Relaxed structures: SnSe2 on GeS

In the stack, the two sheets are strained by up to about 3% to share a cell.

The stack (Ge20S20Se26Sn13), relaxed in r2SCAN+rVV10:
79
Lattice="9.9809 0 0 -3.5654 16.3726 0 0 0 23.0627" pbc="T T F"
Ge 3.146 0.698 7.012
Ge 8.779 2.337 7.02
Ge 4.437 3.975 7.023
Ge 0.083 5.612 7.013
Ge 5.713 7.253 7.008
Ge 1.359 8.883 7.012
Ge 7.002 10.526 6.991
Ge 2.649 12.156 7.017
Ge -1.698 13.8 6.992
Ge 3.924 15.434 7.019
S 9.638 0.119 7.314
S 5.295 1.754 7.307
S 0.946 3.391 7.3
S 6.577 5.035 7.311
S 2.231 6.663 7.275
S 7.86 8.304 7.289
S 3.511 9.934 7.276
S -0.832 11.577 7.27
S 4.792 13.217 7.3
S 0.451 14.851 7.281
S 2.49 0.93 9.322
S 8.114 2.57 9.332
S 3.765 4.212 9.336
S -0.579 5.846 9.33
S 5.056 7.488 9.314
S 0.706 9.114 9.328
S 6.349 10.76 9.29
S 1.984 12.375 9.329
S -2.354 14.026 9.296
S 3.27 15.655 9.33
Ge 5.971 1.505 9.615
Ge 1.608 3.157 9.612
Ge 7.247 4.793 9.622
Ge 2.896 6.447 9.592
Ge -1.452 8.067 9.607
Ge 4.199 9.717 9.585
Ge -0.19 11.33 9.589
Ge 5.478 12.975 9.599
Ge 1.112 14.597 9.596
Ge -3.217 16.245 9.615
Se 8.144 0.593 12.883
Se 1.733 1.846 12.893
Se 5.294 3.129 12.884
Se 8.861 4.369 12.884
Se 2.443 5.614 12.899
Se 6.015 6.895 12.884
Se -0.393 8.147 12.893
Se 3.144 9.396 12.899
Se 6.729 10.671 12.892
Se 0.321 11.94 12.902
Se 3.859 13.188 12.892
Se -2.545 14.449 12.895
Se 1.018 15.729 12.897
Sn 0.306 0.172 14.48
Sn 3.878 1.44 14.487
Sn 7.434 2.692 14.472
Sn 1.022 3.945 14.482
Sn 4.593 5.208 14.482
Sn 8.147 6.466 14.474
Sn 1.736 7.729 14.492
Sn 5.301 8.983 14.476
Sn -1.116 10.247 14.484
Sn 2.45 11.515 14.493
Sn 6.01 12.766 14.479
Sn -0.404 14.033 14.49
Sn 3.161 15.292 14.484
Se 6.021 1.017 16.069
Se -0.403 2.271 16.06
Se 3.167 3.524 16.069
Se 6.735 4.788 16.066
Se 0.306 6.05 16.062
Se 3.881 7.304 16.067
Se 7.443 8.566 16.062
Se 1.019 9.837 16.073
Se 4.59 11.08 16.064
Se -1.828 12.344 16.062
Se 1.736 13.617 16.074
Se 5.304 14.862 16.065
Se -1.118 16.122 16.066
